Relaxed structures: Fd-3m Si(110) on I-43d Bi4Ge3O12(110)

4 cells of Si(110) on 1 of Bi4Ge3O12(110), with [1-11] along [1-1-1]; the film is strained by −3.6% and −3.6% in the plane and +2.4% along its normal. The learned potential PET-MAD placed the film on the substrate, for up to three pairs of terminations. DFT then relaxed up to 6 Å on each side of the interface, with the rest of the substrate held and the rest of the film rigid, and the same atoms of each slab alone.

The interface (Bi20Ge15H8O60Si96), relaxed in r2SCAN+rVV10:
199
Lattice="9.0655 0 0 -3.0218 8.5471 0 0 0 56" pbc="T T F"
O -0.522 5.05 6.637
Bi 6.123 1.476 7.177
O 4.325 2.734 7.15
O -0.042 2.118 7.522
Ge -0.662 3.753 7.745
Bi 0.481 6.662 8.068
O 6.802 3.193 8.316
O 4.332 8.471 8.454
O 4.68 0.608 8.572
Ge 3.792 2.171 8.698
O 2.119 2.22 9.118
O 0.114 4.721 9.072
Bi 0.384 0.941 9.233
O 5.021 5.793 9.178
O 2.286 6.306 9.239
Ge 3.891 7.072 9.443
O -0.602 7.506 9.731
O 4.424 2.897 10.174
Bi 5.996 4.375 10.403
Bi 1.683 4.272 10.558
O 0.12 2.567 10.814
O 3.914 7.711 11.095
Ge -0.724 6.911 11.393
O 6.667 6.494 11.628
Bi 5.073 0.734 11.687
O 0.231 5.469 11.715
O 6.624 2.236 11.883
O 4.579 4.805 12.085
Ge -0.755 2.137 12.301
O -0.094 8.079 12.541
O -0.094 0.56 12.701
O 2.07 4.037 12.941
Bi 5.039 7.126 12.911
O 3.974 1.998 13.11
Ge 3.777 3.739 13.226
O 2.927 8.455 13.511
O -0.559 3.107 13.751
Bi 2.017 0.704 14.151
Bi 0.507 4.978 14.151
O -2.07 7.381 14.552
O 4.438 4.181 14.791
Ge 2.266 8.013 15.076
O 2.463 6.272 15.192
Bi 6.55 2.853 15.392
O 0.559 8.31 15.361
O -1.605 4.833 15.602
O 1.416 3.806 15.761
Ge -2.266 6.41 16.002
O 6.138 0.467 16.242
O 5.092 6.508 16.402
O 1.605 1.161 16.642
Bi 3.528 4.99 16.612
O 8.114 2.276 16.811
Ge 0.755 2.671 16.927
O 5.485 3.441 17.212
O -1.417 6.919 17.452
Bi 3.013 0 17.852
Bi 7.546 0 17.852
O 3.116 6.919 18.252
O 0.952 3.441 18.492
Ge 5.288 2.671 18.777
O 3.581 2.276 18.893
O 6.138 1.161 19.062
Bi -1.004 4.99 19.093
O 0.559 6.508 19.303
O 1.605 0.467 19.462
Ge 2.266 6.448 19.731
O 5.845 3.674 20.109
O 2.88 4.843 20.148
Bi 1.978 2.871 20.261
O 6.788 6.224 20.292
O 5.184 8.433 20.328
Ge -2.211 7.944 20.612
O -0.103 4.15 20.855
O 2.479 7.508 21.1
Bi 6.617 0.791 21.485
Bi 5.017 4.959 21.658
O -1.463 8.175 22.167
Ge -0.777 4.043 22.482
O -0.764 2.309 22.757
O 4.135 3.265 22.789
O 6.707 4.609 22.799
O 4.875 8.273 23.085
O 4.978 0.639 23.287
Bi 0.821 7.208 23.265
O 0.286 5.016 23.477
Bi 0.643 0.993 23.733
O 2.831 6.331 23.72
Ge 4.658 2.165 24.043
Ge 4.135 7.312 24.347
Bi 1.823 3.993 24.792
O 6.073 2.578 24.967
O 5.509 6.384 24.993
O 3.328 1.992 25.254
O 3.517 8.337 25.619
Si 6.518 3.397 26.319
Si 0.366 7.468 26.273
Si 5.459 5.462 26.391
Si 0.367 1.069 26.524
Si -0.215 3.309 26.53
Si 2.721 1.095 26.579
Si 3.188 5.315 26.784
Si 2.606 7.562 26.785
Si -0.391 6.487 28.343
Si 5.749 2.35 28.399
Si 6.355 6.415 28.401
Si 8.708 0.062 28.503
Si 3.445 2.137 28.544
Si 6.407 0.134 28.635
Si 0.293 4.296 28.569
Si 2.58 4.259 28.701
Si 5.694 5.448 30.448
Si 0.307 7.471 30.41
Si 0.375 1.108 30.468
Si 2.678 1.117 30.492
Si -0.413 3.274 30.518
Si 6.37 3.26 30.468
Si 3.399 5.419 30.526
Si 2.605 7.579 30.516
Si 6.394 0.045 32.448
Si 8.689 0.086 32.448
Si 3.373 2.182 32.448
Si 5.667 2.223 32.448
Si 0.351 4.319 32.448
Si 2.645 4.36 32.448
Si -0.377 6.497 32.448
Si 6.394 6.456 32.448
Si 0.351 1.114 34.415
Si 2.645 1.155 34.416
Si -0.377 3.292 34.416
Si 6.394 3.25 34.415
Si 3.373 5.387 34.415
Si 5.667 5.428 34.416
Si 0.351 7.524 34.415
Si 2.645 7.565 34.416
Si 6.394 0.045 36.382
Si 8.689 0.086 36.383
Si 3.373 2.182 36.382
Si 5.667 2.223 36.383
Si 0.351 4.319 36.382
Si 2.645 4.36 36.383
Si -0.377 6.497 36.383
Si 6.394 6.456 36.382
Si 0.351 1.114 38.349
Si 2.645 1.155 38.35
Si -0.377 3.292 38.35
Si 6.394 3.25 38.349
Si 3.373 5.387 38.349
Si 5.667 5.428 38.35
Si 0.351 7.524 38.349
Si 2.645 7.565 38.35
Si 6.394 0.045 40.316
Si 8.689 0.086 40.317
Si 3.373 2.182 40.316
Si 5.667 2.223 40.317
Si 0.351 4.319 40.316
Si 2.645 4.36 40.317
Si -0.377 6.497 40.317
Si 6.394 6.456 40.316
Si 0.351 1.114 42.283
Si 2.645 1.155 42.284
Si -0.377 3.292 42.284
Si 6.394 3.25 42.283
Si 3.373 5.387 42.283
Si 5.667 5.428 42.284
Si 0.351 7.524 42.283
Si 2.645 7.565 42.284
Si 6.397 0.049 44.242
Si 8.689 0.086 44.243
Si 3.375 2.186 44.242
Si 5.667 2.223 44.243
Si 0.353 4.322 44.242
Si 2.645 4.359 44.243
Si -0.377 6.496 44.243
Si 6.397 6.459 44.242
Si 0.35 1.112 46.203
Si 2.651 1.16 46.204
Si 6.394 3.249 46.203
Si -0.371 3.297 46.204
Si 3.372 5.386 46.203
Si 5.673 5.434 46.204
Si 0.35 7.522 46.203
Si 2.651 7.57 46.204
Si 6.394 0.05 48.169
Si 8.69 0.091 48.169
Si 3.373 2.187 48.169
Si 5.668 2.228 48.169
Si 0.351 4.323 48.169
Si 2.646 4.365 48.169
Si -0.376 6.501 48.169
Si 6.394 6.46 48.169
H 0.161 0.85 49.337
H 2.833 1.427 49.336
H 6.204 2.987 49.337
H -0.189 3.564 49.336
H 3.182 5.124 49.337
H 5.855 5.701 49.336
H 0.161 7.261 49.337
H 2.833 7.838 49.336

The strained slab of Fd-3m Si(110) alone (H8Si96), relaxed in r2SCAN+rVV10:
104
Lattice="9.0655 0 0 -3.0218 8.5471 0 0 0 38.4" pbc="T T F"
Si 2.784 1.377 7.638
Si -0.238 3.514 7.638
Si 5.806 5.65 7.638
Si 2.784 7.787 7.638
Si 0.596 1.489 8.405
Si 6.64 3.625 8.405
Si 3.618 5.762 8.405
Si 0.596 7.899 8.405
Si 6.36 0.011 9.849
Si 3.338 2.148 9.849
Si 0.317 4.285 9.849
Si 6.36 6.422 9.849
Si 8.668 0.07 9.941
Si 5.646 2.207 9.941
Si 2.624 4.343 9.941
Si -0.398 6.48 9.941
Si 0.332 1.101 11.919
Si 2.634 1.151 11.868
Si 6.375 3.238 11.919
Si -0.388 3.288 11.868
Si 3.353 5.375 11.919
Si 5.655 5.425 11.868
Si 0.332 7.512 11.919
Si 2.634 7.562 11.868
Si 6.37 0.022 13.866
Si 8.665 0.064 13.866
Si 3.348 2.159 13.866
Si 5.643 2.2 13.866
Si 0.326 4.296 13.866
Si 2.621 4.337 13.866
Si 6.37 6.433 13.866
Si -0.401 6.474 13.866
Si 0.326 1.091 15.833
Si 2.621 1.132 15.833
Si 6.37 3.228 15.833
Si -0.401 3.269 15.833
Si 3.348 5.364 15.833
Si 5.643 5.405 15.833
Si 0.326 7.501 15.833
Si 2.621 7.542 15.833
Si 6.37 0.022 17.8
Si 8.665 0.064 17.8
Si 3.348 2.159 17.8
Si 5.643 2.2 17.8
Si 0.326 4.296 17.8
Si 2.621 4.337 17.8
Si 6.37 6.433 17.8
Si -0.401 6.474 17.8
Si 0.326 1.091 19.767
Si 2.621 1.132 19.768
Si 6.37 3.228 19.767
Si -0.401 3.269 19.768
Si 3.348 5.364 19.767
Si 5.643 5.405 19.768
Si 0.326 7.501 19.767
Si 2.621 7.542 19.768
Si 6.37 0.022 21.734
Si 8.665 0.064 21.735
Si 3.348 2.159 21.734
Si 5.643 2.2 21.735
Si 0.326 4.296 21.734
Si 2.621 4.337 21.735
Si 6.37 6.433 21.734
Si -0.401 6.474 21.735
Si 0.326 1.091 23.701
Si 2.621 1.132 23.702
Si 6.37 3.228 23.701
Si -0.401 3.269 23.702
Si 3.348 5.364 23.701
Si 5.643 5.405 23.702
Si 0.326 7.501 23.701
Si 2.621 7.542 23.702
Si 6.372 0.026 25.66
Si 8.664 0.063 25.661
Si 3.35 2.163 25.66
Si 5.643 2.2 25.661
Si 0.329 4.299 25.66
Si 2.621 4.337 25.661
Si 6.372 6.436 25.66
Si -0.401 6.473 25.661
Si 0.326 1.089 27.621
Si 2.626 1.137 27.622
Si 6.37 3.226 27.621
Si -0.396 3.274 27.622
Si 3.348 5.363 27.621
Si 5.648 5.411 27.622
Si 0.326 7.5 27.621
Si 2.626 7.548 27.622
Si 6.37 0.027 29.587
Si 8.665 0.068 29.587
Si 3.348 2.164 29.587
Si 5.643 2.205 29.587
Si 0.326 4.3 29.587
Si 2.622 4.342 29.587
Si 6.37 6.437 29.587
Si -0.4 6.478 29.587
H 0.136 0.827 30.755
H 2.809 1.405 30.754
H 6.18 2.964 30.755
H -0.213 3.541 30.754
H 3.158 5.101 30.755
H 5.83 5.678 30.754
H 0.136 7.238 30.755
H 2.809 7.815 30.754

The interface (Bi20Ge15H8O60Si96), relaxed in r2SCAN+rVV10:
199
Lattice="9.0655 0 0 -3.0218 8.5471 0 0 0 56" pbc="T T F"
Bi 5.073 5.189 7.033
O -1.287 8.081 7.006
O 3.769 3.574 7.231
O -0.347 1.881 7.252
O 3.972 7.096 7.518
Bi 0.608 7.351 7.639
O 4.489 0.717 7.906
Ge -0.754 3.341 7.963
O 6.662 3.804 7.99
Ge 3.784 2.236 8.373
O 0.282 4.64 8.355
Bi 0.719 0.427 8.562
O 2.104 2.038 8.87
O 4.859 5.429 9.146
Ge 3.72 6.842 9.236
O 2.05 6.434 9.509
O -0.496 7.616 9.491
O 4.614 2.66 9.887
Bi 1.54 4.257 10.15
O -0.164 2.74 10.401
Bi 6.154 4.168 10.405
O 4.165 7.857 10.584
Ge -0.712 6.901 11.073
Bi 5.021 0.708 11.341
O 6.664 6.498 11.258
O 0.082 5.369 11.35
O 6.562 2.21 11.742
O 4.602 4.797 11.773
Ge -0.755 2.137 11.958
O -0.094 8.079 12.198
O -0.094 0.56 12.358
O 2.07 4.037 12.599
Bi 5.039 7.126 12.568
O 3.974 1.998 12.768
Ge 3.777 3.739 12.883
O 2.927 8.455 13.168
O -0.559 3.107 13.408
Bi 2.017 0.704 13.808
Bi 0.507 4.978 13.808
O -2.07 7.381 14.209
O 4.438 4.181 14.449
Ge 2.266 8.013 14.734
O 2.463 6.272 14.849
Bi 6.55 2.853 15.049
O 0.559 8.31 15.018
O -1.605 4.833 15.259
O 1.416 3.806 15.419
Ge -2.266 6.41 15.659
O 6.138 0.467 15.899
O 5.092 6.508 16.059
O 1.605 1.161 16.3
Bi 3.528 4.99 16.269
O 8.114 2.276 16.469
Ge 0.755 2.671 16.584
O 5.485 3.441 16.869
O -1.417 6.919 17.109
Bi 3.013 0 17.509
Bi 7.546 0 17.509
O 3.116 6.919 17.91
O 0.952 3.441 18.15
Ge 5.288 2.671 18.435
O 3.581 2.276 18.55
O 6.138 1.161 18.719
Bi -1.004 4.99 18.75
O 0.559 6.508 18.96
O 1.605 0.467 19.12
Ge 2.263 6.432 19.388
O 5.851 3.833 19.579
O 2.936 4.87 19.819
Bi 2.015 2.907 19.947
O -2.063 6.244 20.145
O 5.172 8.342 20.151
Ge -2.174 7.977 20.319
O 0.072 4.272 20.432
O 2.449 7.463 20.819
Bi 6.565 0.693 21.206
Bi 5.11 5.004 21.37
O -1.54 8.237 21.941
O 6.677 3.695 22.024
Ge -0.665 3.981 21.981
O -0.009 2.347 22.154
O 3.916 1.033 22.289
O 3.918 3.71 22.624
Bi 0.353 7.483 22.758
O -0.255 5.24 23.085
O 4.495 8.441 23.188
Ge 3.929 2.242 23.539
O 5.564 5.919 23.59
Bi 0.38 1.074 23.757
Ge 4.508 7.086 24.411
O 5.142 1.483 24.612
O -0.463 8.3 24.616
O 2.545 2.573 24.693
Bi 6.898 4.364 24.668
O 2.743 6.62 24.663
Si 2.018 5.768 25.922
Si 2.747 3.582 26.03
Si -1.059 7.815 26.084
Si 5.689 1.712 26.173
Si 8.008 1.685 26.174
Si -0.356 5.667 26.229
Si 5.653 7.984 26.326
Si 4.994 3.872 26.489
Si 2.654 0.437 28.036
Si 4.958 0.436 28.016
Si 2.644 6.771 28.037
Si 1.973 2.646 28.072
Si -0.327 2.591 28.186
Si -0.988 4.781 28.271
Si 4.942 6.93 28.269
Si 5.776 4.81 28.393
Si 5.686 1.46 30.057
Si 7.985 1.584 30.141
Si 2.679 3.644 30.093
Si 1.991 5.84 30.102
Si -1.049 8.009 30.084
Si 4.971 3.647 30.2
Si -0.293 5.84 30.188
Si 5.717 7.981 30.175
Si 2.692 0.456 32.096
Si 4.987 0.498 32.096
Si -0.33 2.593 32.096
Si 1.965 2.634 32.096
Si 5.714 4.73 32.096
Si -1.057 4.771 32.096
Si 2.692 6.867 32.096
Si 4.987 6.908 32.096
Si 5.714 1.525 34.063
Si 8.008 1.566 34.063
Si 2.692 3.662 34.063
Si 4.987 3.703 34.063
Si -0.33 5.798 34.063
Si 1.965 5.84 34.063
Si 5.714 7.935 34.063
Si -1.057 7.976 34.063
Si 2.692 0.456 36.03
Si 4.987 0.498 36.03
Si -0.33 2.593 36.03
Si 1.965 2.634 36.03
Si 5.714 4.73 36.03
Si -1.057 4.771 36.03
Si 2.692 6.867 36.03
Si 4.987 6.908 36.03
Si 5.714 1.525 37.997
Si 8.008 1.566 37.998
Si 2.692 3.662 37.997
Si 4.987 3.703 37.998
Si -0.33 5.798 37.997
Si 1.965 5.84 37.998
Si 5.714 7.935 37.997
Si -1.057 7.976 37.998
Si 2.692 0.456 39.964
Si 4.987 0.498 39.965
Si -0.33 2.593 39.964
Si 1.965 2.634 39.965
Si 5.714 4.73 39.964
Si -1.057 4.771 39.965
Si 2.692 6.867 39.964
Si 4.987 6.908 39.965
Si 5.714 1.525 41.931
Si 8.008 1.566 41.932
Si 2.692 3.662 41.931
Si 4.987 3.703 41.932
Si -0.33 5.798 41.931
Si 1.965 5.84 41.932
Si 5.714 7.935 41.931
Si -1.057 7.976 41.932
Si 2.694 0.46 43.89
Si 4.987 0.497 43.891
Si -0.327 2.597 43.89
Si 1.965 2.634 43.891
Si 5.716 4.733 43.89
Si -1.057 4.771 43.891
Si 2.695 6.87 43.89
Si 4.987 6.907 43.891
Si 5.714 1.523 45.851
Si 8.014 1.571 45.852
Si 2.692 3.66 45.851
Si 4.992 3.708 45.852
Si -0.33 5.797 45.851
Si 1.97 5.845 45.852
Si 5.714 7.934 45.851
Si -1.052 7.981 45.852
Si 2.692 0.461 47.817
Si 4.987 0.502 47.816
Si -0.33 2.598 47.817
Si 1.966 2.639 47.816
Si 5.714 4.734 47.817
Si -1.056 4.776 47.816
Si 2.692 6.871 47.817
Si 4.987 6.912 47.816
H 5.524 1.261 48.985
H 8.196 1.839 48.984
H 2.502 3.398 48.985
H 5.174 3.975 48.984
H -0.52 5.535 48.985
H 2.153 6.112 48.984
H 5.524 7.672 48.985
H -0.869 8.249 48.984
